RaAg2SnS4 (I222)

The starting structure is a guess, made by putting other elements into another crystal's structure, with its cell estimated from like compounds, by learned potentials and a fit to DFT's volumes.

HSE06: hybrid DFT (our DFT code), gave the structure
r2SCAN: meta-GGA DFT (our DFT code), relaxed for itself
PET-MAD-S 1.6: machine-learned potential, relaxed for itself
SCAN: meta-GGA DFT (VASP), at the HSE06 geometry

Computing times, on virtual CPUs of a shared AMD EPYC server
Method | k-points | One run
HSE06 (our DFT code) | 5×5×5 | 1.8 min on 6 CPUs
r2SCAN (our DFT code) | 5×5×5 | 84 s on 1 CPU
SCAN (VASP) | 5×5×5 | not given
SCAN+rVV10 (VASP) | 5×5×5 | not given
HSE12s (our DFT code) | 3×3×3 | 84 s on 2 CPUs
PET-MAD-S 1.6 | n/a | under 1 s on 1 CPU
One run is the wall time to compute the 8-atom cell from scratch, at fixed geometry with those k-points, plus any analysis of its bands, orbitals and charges, which differs between methods. Semilocal runs correct the energies, forces and stresses of HSE12s (our DFT code) for a coarse k-mesh, and a single run's time leaves them out.

Spin-orbit coupling is left out of the properties listed below, though the crystal holds Ra. The formation energy's elemental references include the S8 molecule.

data_RaAg2SnS4
_symmetry_space_group_name_H-M 'I222'
_symmetry_Int_Tables_number 23
_cell_length_a 6.825
_cell_length_b 7.418
_cell_length_c 8.421
_cell_angle_alpha 90
_cell_angle_beta 90
_cell_angle_gamma 90
loop_
_atom_site_label
_atom_site_fract_x
_atom_site_fract_y
_atom_site_fract_z
S1 0.203 0.3153 0.1665
Ag1 0 0 0.3121
Sn1 0 0.5 0
Ra1 0.5 0 0

Ra has 8 S at 3.40 to 3.42 Å; Sn has 4 S at 2.40 Å.

At 0 K, PBEsol in our DFT code finds no imaginary vibration at the zone centre.

Property | HSE06 | r2SCAN | PET-MAD-S 1.6 | SCAN
Band gap (eV) | 1.56 | 0.95 | n/a | 0.91
Formation energy (eV/atom) | −0.875 | −0.931 | −0.927 | n/a
Volume per atom (Å³) | 26.64 | 26.41 | 26.73 | n/a
Bulk modulus (GPa) | n/a | n/a | 34 | n/a
Harmonic-mean electron mass (m_e) | n/a | 0.308 | n/a | 0.292
Harmonic-mean hole mass (m_e) | n/a | 0.49 | n/a | 0.51

In HSE06 the gap is indirect. PBEsol in our DFT code disagrees on the band gap, giving 0.39 eV.